Relaxed crystal structures

MoRe2Se4 (P-1), relaxed in r2SCAN:
{"group": "P-1", "cell": {"a": 6.737, "b": 6.731, "c": 6.728, "alpha": 93.4, "beta": 93.26, "gamma": 94.15}, "sites": [["Mo", "2i", 0.2383, 0.4124, 0.5461], ["Re", "2i", 0.5443, 0.241, 0.4104], ["Re", "2i", 0.4151, 0.5513, 0.2411], ["Se", "2i", 0.3743, 0.12, 0.7244], ["Se", "2i", 0.7243, 0.3765, 0.1212], ["Se", "2i", 0.1316, 0.7337, 0.3755], ["Se", "2i", 0.2174, 0.2185, 0.2093]]}

RuMo2Se4 (P-1), relaxed in r2SCAN:
{"group": "P-1", "cell": {"a": 6.815, "b": 6.711, "c": 6.706, "alpha": 94.01, "beta": 94.38, "gamma": 92.12}, "sites": [["Ru", "2i", 0.2381, 0.4107, 0.5505], ["Mo", "2i", 0.5521, 0.2376, 0.4154], ["Mo", "2i", 0.4093, 0.5412, 0.2368], ["Se", "2i", 0.3811, 0.131, 0.7304], ["Se", "2i", 0.7283, 0.3736, 0.1294], ["Se", "2i", 0.1174, 0.7148, 0.378], ["Se", "2i", 0.2166, 0.2128, 0.2232]]}

Mo3SeI4 (C2/m), relaxed in r2SCAN:
{"group": "C2/m", "cell": {"a": 13.756, "b": 13.62, "c": 6.935, "beta": 115.84}, "sites": [["Mo", "4i", 0.0575, 0, 0.2977], ["Mo", "8j", 0.0978, 0.0976, 0.003], ["Se", "4i", 0.8608, 0, 0.2658], ["I", "4i", 0.2709, 0, 0.3329], ["I", "8j", 0.0686, 0.2056, 0.3158], ["I", "4e", 0.25, 0.25, 0]]}

Mo2SeI2 (P1), relaxed in r2SCAN:
{"group": "P1", "cell": {"a": 7.153, "b": 6.94, "c": 9.679, "alpha": 72.15, "beta": 73.14, "gamma": 86.73}, "sites": [["Mo", "1a", 0.27, 0.9215, 0.9634], ["Mo", "1a", 0.7496, 0.0739, 0.0336], ["Mo", "1a", 0.0857, 0.2733, 0.9292], ["Mo", "1a", 0.9271, 0.7264, 0.0672], ["Mo", "1a", 0.0015, -0.0031, 0.1962], ["Mo", "1a", 0.0081, 0.001, 0.8031], ["I", "1a", 0.3539, 0.2161, 0.0962], ["Se", "1a", 0.6739, 0.8096, 0.9158], ["Se", "1a", 0.8151, 0.3259, 0.1627], ["Se", "1a", 0.1999, 0.6755, 0.8322], ["I", "1a", 0.1823, 0.6274, 0.2488], ["I", "1a", 0.8298, 0.3783, 0.7525], ["I", "1a", 0.3729, 0.2088, 0.6747], ["I", "1a", 0.641, 0.7853, 0.3233], ["I", "1a", -0.0157, -0.0024, 0.5045]]}

Mo3Se2I2 (R3), relaxed in r2SCAN:
{"group": "R3", "cell": {"a": 10.333, "c": 11.495}, "sites": [["Mo", "9b", 0.1544, 0.0127, 0.0964], ["Mo", "9b", 0.849, 0.9904, 0.9067], ["I", "9b", 0.2943, 0.3389, 0.0941], ["Se", "9b", 0.72, 0.7015, 0.9088], ["Se", "3a", 0, 0, 0.2727], ["I", "3a", 0, 0, 0.7013]]}

Mo2SeI2 (P1), no spin, relaxed in r2SCAN:
{"group": "P1", "cell": {"a": 7.09, "b": 7.097, "c": 9.644, "alpha": 73.8, "beta": 72.27, "gamma": 86.61}, "sites": [["Mo", "1a", 0.27, 0.9215, 0.9634], ["Mo", "1a", 0.7425, 0.0713, 0.0358], ["Mo", "1a", 0.0846, 0.2588, 0.9296], ["Mo", "1a", 0.9234, 0.7303, 0.0674], ["Mo", "1a", -0.0033, -0.0074, 0.1956], ["Mo", "1a", 0.0037, -0.0027, 0.8014], ["I", "1a", 0.3433, 0.2146, 0.1057], ["Se", "1a", 0.6676, 0.81, 0.9182], ["Se", "1a", 0.8181, 0.3261, 0.1607], ["I", "1a", 0.233, 0.6619, 0.8031], ["Se", "1a", 0.1698, 0.6667, 0.218], ["I", "1a", 0.8238, 0.3619, 0.7559], ["I", "1a", 0.3748, 0.1947, 0.6707], ["I", "1a", 0.6287, 0.7897, 0.3195], ["I", "1a", -0.0315, -0.0316, 0.5117]]}

Mo2SeI2 (P1), no spin, relaxed in r2SCAN:
{"group": "P1", "cell": {"a": 6.95, "b": 7.089, "c": 9.69, "alpha": 72.32, "beta": 72, "gamma": 84.45}, "sites": [["Mo", "1a", 0.27, 0.9215, 0.9634], ["Mo", "1a", 0.7263, 0.0741, 0.0351], ["Mo", "1a", 0.0779, 0.2589, 0.929], ["Mo", "1a", 0.9157, 0.7292, 0.0685], ["Mo", "1a", -0.0068, -0.0048, 0.1946], ["Mo", "1a", -0.0012, 0.0016, 0.8014], ["Se", "1a", 0.3265, 0.183, 0.0867], ["Se", "1a", 0.6674, 0.8097, 0.9128], ["Se", "1a", 0.8002, 0.3269, 0.1586], ["I", "1a", 0.2319, 0.6594, 0.8061], ["I", "1a", 0.1835, 0.6217, 0.2417], ["I", "1a", 0.8081, 0.3722, 0.7565], ["I", "1a", 0.3739, 0.1949, 0.67], ["I", "1a", 0.622, 0.7956, 0.3237], ["I", "1a", -0.0182, 0.0084, 0.499]]}

Mo3Se2I2 (P1), no spin, relaxed in r2SCAN:
{"group": "P1", "cell": {"a": 6.957, "b": 7.173, "c": 7.104, "alpha": 94.07, "beta": 95.97, "gamma": 93.27}, "sites": [["Mo", "1a", 0.256, 0.954, 0.084], ["Mo", "1a", 0.0855, 0.2475, 0.9536], ["Mo", "1a", 0.9524, 0.0836, 0.2513], ["Mo", "1a", 0.7445, 0.0478, 0.9129], ["Mo", "1a", 0.9155, 0.7591, 0.0443], ["Mo", "1a", 0.0455, 0.9187, 0.7572], ["Se", "1a", 0.3674, 0.1179, 0.7922], ["I", "1a", 0.7591, 0.3907, 0.1272], ["I", "1a", 0.142, 0.7672, 0.3929], ["Se", "1a", 0.6306, 0.8864, 0.2064], ["Se", "1a", 0.2087, 0.6307, 0.8904], ["Se", "1a", 0.8779, 0.2058, 0.6288], ["I", "1a", 0.3043, 0.2905, 0.312], ["I", "1a", 0.6903, 0.7059, 0.6932]]}

Mo3Se2I2 (P-1), no spin, relaxed in r2SCAN:
{"group": "P-1", "cell": {"a": 6.914, "b": 6.964, "c": 7.379, "alpha": 91.82, "beta": 96.52, "gamma": 95.28}, "sites": [["Mo", "2i", 0.2583, 0.9515, 0.0807], ["Mo", "2i", 0.0877, 0.2549, 0.9561], ["Mo", "2i", 0.9572, 0.0825, 0.2351], ["Se", "2i", 0.3695, 0.128, 0.7985], ["Se", "2i", 0.7881, 0.3685, 0.1072], ["I", "2i", 0.1324, 0.7644, 0.3935], ["I", "2i", 0.3233, 0.296, 0.2922]]}

Mo3Se2I2 (P1), relaxed in r2SCAN:
{"group": "P1", "cell": {"a": 6.957, "b": 7.173, "c": 7.104, "alpha": 94.07, "beta": 95.97, "gamma": 93.27}, "sites": [["Mo", "1a", 0.256, 0.954, 0.084], ["Mo", "1a", 0.0855, 0.2475, 0.9536], ["Mo", "1a", 0.9524, 0.0836, 0.2512], ["Mo", "1a", 0.7445, 0.0478, 0.9129], ["Mo", "1a", 0.9155, 0.7591, 0.0443], ["Mo", "1a", 0.0455, 0.9187, 0.7572], ["Se", "1a", 0.3674, 0.1179, 0.7921], ["I", "1a", 0.7591, 0.3908, 0.1272], ["I", "1a", 0.142, 0.7672, 0.3929], ["Se", "1a", 0.6306, 0.8864, 0.2065], ["Se", "1a", 0.2087, 0.6307, 0.8904], ["Se", "1a", 0.8779, 0.2058, 0.6288], ["I", "1a", 0.3043, 0.2905, 0.312], ["I", "1a", 0.6903, 0.7059, 0.6932]]}
